Relaxed structures: I4/mmm In(110) on R-3c LaCuO3(10-14)

12 cells of In(110) on 3 of LaCuO3(10-14), with [001] along [3-2-1-1]; the film is strained by −0.1% and −4.7% in the plane and +5.3% along its normal. The learned potential PET-MAD placed the film on the substrate, for up to three pairs of terminations. DFT then relaxed up to 6 Å on each side of the interface, with the rest of the substrate held and the rest of the film rigid, and the same atoms of each slab alone.

The interface (Cu30In60La30O90), relaxed in r2SCAN+rVV10:
210
Lattice="5.4696 7.6867 0 -10.9391 7.6867 0 0 0 38.4" pbc="T T F"
O -1.04 3.675 6.944
O -6.509 11.362 6.944
O -1.039 11.362 6.944
O -6.514 7.635 6.989
O -1.044 7.635 6.989
O 4.425 7.635 6.989
Cu -2.642 3.725 7.924
Cu -8.13 7.594 7.924
Cu -2.661 7.594 7.924
Cu 2.809 7.594 7.924
Cu -8.111 11.412 7.924
Cu -2.642 11.412 7.924
La -0.085 1.808 8.046
La -5.629 5.649 7.98
La -0.159 5.649 7.98
O -2.592 5.662 8.044
O 2.877 5.662 8.044
O -8.492 9.509 7.985
La -5.555 9.495 8.046
O -3.022 9.509 7.985
La -0.085 9.495 8.046
O 2.447 9.509 7.985
La -5.629 13.336 7.98
O -2.592 13.349 8.044
O -9.658 7.43 9.03
O -4.188 7.429 9.03
O 1.281 7.429 9.03
O -4.09 3.905 9.157
O 1.38 3.905 9.157
O -4.09 11.591 9.157
O -1.37 3.575 9.48
O -6.84 11.262 9.48
O -1.37 11.262 9.48
O -6.931 7.752 9.578
O -1.461 7.752 9.578
O 4.008 7.752 9.578
La -2.773 5.646 10.607
La 2.696 5.646 10.607
O -5.701 5.677 10.642
O -0.231 5.677 10.642
La -2.773 13.332 10.607
O -5.7 13.364 10.642
O 0.277 1.839 10.7
Cu 0 3.753 10.7
Cu -5.447 7.599 10.678
Cu 0.023 7.599 10.678
La -8.213 9.507 10.679
O -5.193 9.526 10.7
La -2.743 9.507 10.679
O 0.277 9.526 10.7
La 2.727 9.507 10.679
Cu -5.469 11.44 10.7
Cu 0 11.44 10.7
Cu -5.447 15.286 10.678
O -9.438 7.401 11.851
O -3.968 7.401 11.851
O 1.502 7.401 11.851
O -1.464 3.593 11.982
O -6.933 11.28 11.982
O -1.464 11.28 11.982
O -4.231 3.954 12.144
O 1.239 3.954 12.144
O -6.708 7.797 12.144
O -1.239 7.797 12.144
O 4.231 7.797 12.144
O -4.231 11.64 12.144
La 0 1.873 13.367
Cu -2.735 3.795 13.367
O -7.947 5.716 13.367
La -5.47 5.716 13.367
O -2.478 5.716 13.367
La 0 5.716 13.367
O 2.992 5.716 13.367
Cu -8.204 7.638 13.367
Cu -2.735 7.638 13.367
Cu 2.735 7.638 13.367
O -8.462 9.56 13.367
La -5.47 9.56 13.367
O -2.992 9.56 13.367
La 0 9.56 13.367
O 2.478 9.56 13.367
Cu -8.204 11.482 13.367
Cu -2.735 11.482 13.367
La -5.47 13.403 13.367
O -9.683 7.469 14.609
O -1.331 11.305 14.619
O -1.305 3.664 14.675
O -4.176 7.429 14.681
O 1.274 7.448 14.66
O -6.75 11.294 14.66
O -1.462 7.811 14.849
O -3.986 4.022 14.894
O 1.478 4.017 14.874
O -6.954 7.832 14.859
O 3.966 7.843 14.874
O -4.008 11.698 14.873
La -8.264 5.812 15.925
La -2.7 5.842 15.941
O 0.255 1.923 16.046
La -2.688 1.977 16.015
La 2.717 5.805 15.966
La -8.192 9.63 15.956
La -2.659 9.655 15.989
Cu -0.014 0.023 16.088
Cu 0.004 3.823 16.132
O -5.793 5.711 16.072
Cu -5.441 7.621 16.146
Cu 0.007 7.684 16.116
O -5.109 9.515 16.12
O 0.258 9.613 16.056
Cu -5.456 11.49 16.1
Cu 0.007 11.5 16.077
O -5.751 13.467 16.088
O -0.196 5.74 16.166
O -9.431 7.587 17.365
O -6.864 11.273 17.384
O -1.425 11.357 17.402
O -1.424 3.668 17.513
O 1.467 7.635 17.489
O -4.04 7.19 17.642
O -1.302 7.805 17.595
O -4.201 11.658 17.64
O 1.334 3.871 17.653
O -6.685 7.8 17.675
O 4.23 7.964 17.679
O -4.171 3.833 17.804
La -5.694 5.615 18.489
La -5.454 13.548 18.526
La 0.181 1.926 18.613
La 0.168 5.799 18.587
La 0.086 9.544 18.599
La -5.429 9.664 18.565
Cu -2.8 4.513 18.798
Cu -8.107 11.515 18.95
O 2.898 5.779 19.014
Cu -8.187 7.714 18.964
Cu -2.77 11.498 18.984
Cu -2.725 7.601 19.105
Cu 2.824 7.729 19.077
O -8.145 5.738 19.258
O -2.906 9.563 19.254
O -8.16 9.635 19.362
O -1.965 5.854 19.757
O 2.389 9.412 19.92
O -10.294 7.532 20.295
O -0.618 11.22 20.321
O 0.122 7.624 20.408
O -6.02 12.04 20.409
O -0.292 3.392 20.52
O -5.551 9.258 21.049
In -2.306 3.389 21.111
In 3.214 5.431 21.181
In -8.621 6.275 21.307
In -2.143 10.014 21.295
In -7.718 9.231 21.434
In -1.493 6.867 21.628
In -4.506 7.464 21.569
In 1.747 8.181 21.619
In -4.944 4.549 21.794
In -4.783 11.175 21.838
In 4.952 7.953 22.038
In 1.067 3.701 22.126
In -0.681 8.988 23.954
In 0.157 5.844 24.134
In -6.826 7.389 24.067
In -2.785 4.61 24.154
In 3.399 5.93 24.314
In 2.655 9.162 24.276
In -7.13 10.503 24.297
In -4.336 14.163 24.264
In 0.436 2.008 24.443
In -3.601 7.751 24.414
In -0.791 12.03 24.387
In -3.84 11.015 24.538
In -1.24 3.345 26.737
In 1.95 3.986 26.737
In -4.887 5.907 26.737
In -1.696 6.548 26.737
In 1.495 7.188 26.737
In 4.685 7.829 26.737
In -8.533 8.47 26.737
In -5.343 9.11 26.737
In -2.152 9.751 26.737
In 1.039 10.391 26.737
In -5.798 12.313 26.737
In -2.608 12.954 26.737
In 0.584 2.056 29.149
In -3.063 4.619 29.149
In 0.128 5.259 29.149
In 3.318 5.9 29.149
In -6.709 7.181 29.149
In -3.519 7.821 29.149
In -0.328 8.462 29.149
In 2.863 9.102 29.149
In -7.165 10.383 29.149
In -3.975 11.024 29.149
In -0.784 11.665 29.149
In -4.43 14.227 29.149
In -1.239 3.344 31.578
In 1.952 3.984 31.578
In -4.886 5.906 31.578
In -1.695 6.546 31.578
In 1.496 7.187 31.578
In 4.686 7.827 31.578
In -8.532 8.468 31.578
In -5.341 9.108 31.578
In -2.151 9.749 31.578
In 1.04 10.39 31.578
In -5.797 12.311 31.578
In -2.607 12.952 31.578

The strained slab of I4/mmm In(110) alone (In60), relaxed in r2SCAN+rVV10:
60
Lattice="5.4696 7.6867 0 -10.9391 7.6867 0 0 0 23.04" pbc="T T F"
In -1.222 3.416 6.614
In 1.969 4.054 6.615
In -4.882 5.976 6.62
In -1.69 6.618 6.619
In 1.504 7.26 6.621
In 4.7 7.898 6.626
In -8.52 8.535 6.624
In -5.327 9.18 6.619
In -2.129 9.818 6.621
In 1.06 10.465 6.626
In -5.787 12.384 6.619
In -2.601 13.017 6.617
In 0.591 2.13 9.079
In -3.061 4.686 9.079
In 0.127 5.329 9.075
In 3.316 5.967 9.08
In -6.708 7.25 9.079
In -3.517 7.887 9.08
In -0.323 8.532 9.082
In 2.87 9.171 9.082
In -7.159 10.452 9.081
In -3.971 11.089 9.078
In -0.784 11.735 9.081
In -4.43 14.295 9.083
In -1.21 3.5 11.519
In 1.981 4.141 11.519
In -4.856 6.062 11.519
In -1.666 6.703 11.519
In 1.525 7.343 11.519
In 4.716 7.984 11.519
In -8.503 8.625 11.519
In -5.312 9.265 11.519
In -2.122 9.906 11.519
In 1.069 10.546 11.519
In -5.768 12.468 11.519
In -2.577 13.108 11.519
In 0.614 2.211 13.931
In -3.032 4.774 13.931
In 0.158 5.414 13.931
In 3.349 6.055 13.931
In -6.679 7.336 13.931
In -3.488 7.976 13.931
In -0.298 8.617 13.931
In 2.893 9.257 13.931
In -7.135 10.539 13.931
In -3.944 11.179 13.931
In -0.753 11.82 13.931
In -4.4 14.382 13.931
In -1.209 3.498 16.36
In 1.982 4.139 16.36
In -4.855 6.061 16.36
In -1.665 6.701 16.36
In 1.526 7.342 16.36
In 4.717 7.982 16.36
In -8.502 8.623 16.36
In -5.311 9.264 16.36
In -2.12 9.904 16.36
In 1.07 10.545 16.36
In -5.767 12.466 16.36
In -2.576 13.107 16.36

The interface (Cu30In60La30O90), relaxed in r2SCAN+rVV10:
210
Lattice="5.4696 7.6867 0 -10.9391 7.6867 0 0 0 38.4" pbc="T T F"
O -3.729 3.692 6.926
O 1.741 3.692 6.926
O -7.213 7.533 6.932
O -1.743 7.533 6.932
O 3.726 7.533 6.932
O -3.729 11.379 6.926
Cu 0.138 3.624 7.876
La -2.702 5.531 7.949
La 2.767 5.531 7.949
Cu -5.606 7.467 7.876
Cu -0.136 7.467 7.876
La -8.238 9.373 7.946
La -2.769 9.373 7.946
La 2.701 9.373 7.946
Cu -5.331 11.311 7.876
Cu 0.138 11.311 7.876
La -2.702 13.217 7.949
Cu -5.606 15.154 7.876
O 0.215 1.701 7.951
O -5.677 5.546 7.956
O -0.208 5.546 7.956
O -5.255 9.388 7.951
O 0.215 9.388 7.951
O -5.677 13.233 7.956
O -1.432 3.493 8.948
O -6.902 11.179 8.948
O -1.432 11.179 8.948
O -9.506 7.339 8.953
O -4.037 7.339 8.953
O 1.433 7.339 8.953
O -4.201 3.834 9.542
O 1.268 3.835 9.542
O -6.735 7.678 9.542
O -1.266 7.678 9.542
O 4.204 7.678 9.542
O -4.201 11.521 9.542
La -0.003 1.782 10.602
Cu -2.72 3.7 10.633
O -7.959 5.619 10.608
La -5.466 5.625 10.601
O -2.49 5.619 10.608
La 0.003 5.626 10.601
O 2.98 5.619 10.608
Cu -8.22 7.544 10.632
Cu -2.75 7.544 10.632
Cu 2.72 7.544 10.632
O -8.449 9.465 10.61
La -5.472 9.469 10.602
O -2.979 9.465 10.61
La -0.003 9.469 10.602
O 2.49 9.465 10.61
Cu -8.19 11.387 10.633
Cu -2.72 11.387 10.633
La -5.466 13.312 10.601
O -1.233 3.536 11.807
O -9.704 7.379 11.807
O -4.234 7.379 11.807
O 1.236 7.379 11.807
O -6.703 11.223 11.807
O -1.233 11.223 11.807
O -3.974 3.905 12.108
O 1.496 3.905 12.108
O -6.966 7.748 12.108
O -1.496 7.748 12.108
O 3.974 7.748 12.108
O -3.974 11.592 12.108
O 0.257 1.825 13.331
Cu 0 3.746 13.331
O -5.727 5.668 13.331
La -2.735 5.668 13.331
O -0.257 5.668 13.331
La 2.735 5.668 13.331
Cu -5.47 7.59 13.331
Cu 0 7.59 13.331
La -8.204 9.511 13.331
O -5.212 9.511 13.331
La -2.735 9.511 13.331
O 0.257 9.511 13.331
La 2.735 9.511 13.331
Cu -5.47 11.433 13.331
Cu 0 11.433 13.331
O -5.727 13.355 13.331
La -2.735 13.355 13.331
Cu -5.47 15.276 13.331
O -1.459 3.562 14.6
O -9.457 7.419 14.56
O -4.002 7.386 14.576
O 1.437 7.396 14.574
O -6.956 11.265 14.559
O -1.45 11.264 14.564
O -4.21 3.976 14.848
O 1.248 3.957 14.847
O -1.261 7.801 14.847
O -6.719 7.772 14.854
O 4.228 7.807 14.86
O -4.237 11.629 14.883
La -5.489 5.734 15.912
La -0.045 9.591 15.918
La -5.445 13.443 15.939
La -0.012 1.904 15.957
O 3.024 5.75 16.041
La 0.055 5.77 15.993
Cu -8.214 7.631 16.048
O 2.413 9.534 16.004
La -5.502 9.592 15.955
Cu -8.198 11.488 16.034
Cu -2.727 3.764 16.087
O -7.982 5.675 16.073
O -2.399 5.686 16.123
Cu -2.727 7.628 16.06
Cu 2.741 7.648 16.059
O -8.439 9.556 16.059
O -3.036 9.555 16.078
Cu -2.762 11.458 16.08
O -4.192 7.426 17.328
O -9.674 7.5 17.29
O -6.725 11.344 17.279
O -1.329 3.408 17.442
O 1.312 7.517 17.375
O -1.313 11.281 17.356
O -3.989 3.93 17.648
O 1.512 3.975 17.583
O -6.989 7.761 17.599
O 4.02 7.831 17.723
O -1.455 7.861 17.654
O -4.032 11.587 17.812
La 2.887 5.709 18.521
La -2.818 5.857 18.518
La 2.596 9.526 18.526
La -8.18 9.645 18.538
La -2.761 13.455 18.529
La -2.763 9.626 18.552
Cu -0.034 3.812 18.906
Cu -5.509 7.617 18.877
Cu -10.843 7.761 18.914
Cu -0.014 11.474 18.905
O -0.414 5.672 18.951
Cu 0.016 7.618 18.964
Cu -5.552 11.5 19.02
O -5.334 9.525 19.065
O -5.567 13.469 19.074
O -5.718 5.727 19.172
O 0.379 1.973 19.293
O 0.151 9.567 19.354
O -7.349 11.453 20.044
O 1.716 7.01 20.297
O -9 7.388 20.25
O -3.399 7.756 20.27
O -1.906 11.432 20.54
O -2.219 2.072 20.966
In 0.26 5.513 21.079
In -5.02 8.98 21.174
In -5.288 13.982 21.195
In -5.861 5.337 21.282
In -0.042 2.349 21.352
In -0.449 9.822 21.412
In -3.105 3.951 21.737
In -1.935 7.301 21.745
In 2.976 7.756 21.825
In -3.692 11.528 21.829
In -7.695 7.817 21.899
In -7.636 11.196 22.091
In -9.45 9.303 23.953
In 1.258 4.829 24.101
In -5.583 6.462 24.15
In 0.765 7.897 24.159
In 0.477 11.028 24.226
In -6.374 13.058 24.247
In -3.285 13.712 24.207
In -5.873 9.687 24.299
In -1.787 4.094 24.382
In -2.611 10.468 24.355
In -2.508 7.265 24.503
In 4.03 8.557 24.463
In -0.031 2.816 26.708
In -3.677 5.378 26.708
In -0.487 6.019 26.708
In 2.704 6.66 26.708
In -7.324 7.941 26.708
In -4.133 8.581 26.708
In -0.943 9.222 26.708
In 2.248 9.862 26.708
In -7.78 11.143 26.708
In -4.589 11.784 26.708
In -1.398 12.425 26.708
In -5.045 14.987 26.708
In -1.854 4.09 29.12
In 1.337 4.73 29.12
In -5.5 6.652 29.12
In -2.309 7.292 29.12
In 0.881 7.933 29.12
In 4.072 8.574 29.12
In -9.146 9.214 29.12
In -5.956 9.855 29.12
In -2.765 10.495 29.12
In 0.425 11.136 29.12
In -6.412 13.058 29.12
In -3.221 13.698 29.12
In -0.03 2.815 31.549
In -3.676 5.377 31.549
In -0.486 6.017 31.549
In 2.705 6.658 31.549
In -7.323 7.939 31.549
In -4.132 8.58 31.549
In -0.941 9.22 31.549
In 2.249 9.861 31.549
In -7.778 11.142 31.549
In -4.588 11.783 31.549
In -1.397 12.423 31.549
In -5.044 14.985 31.549
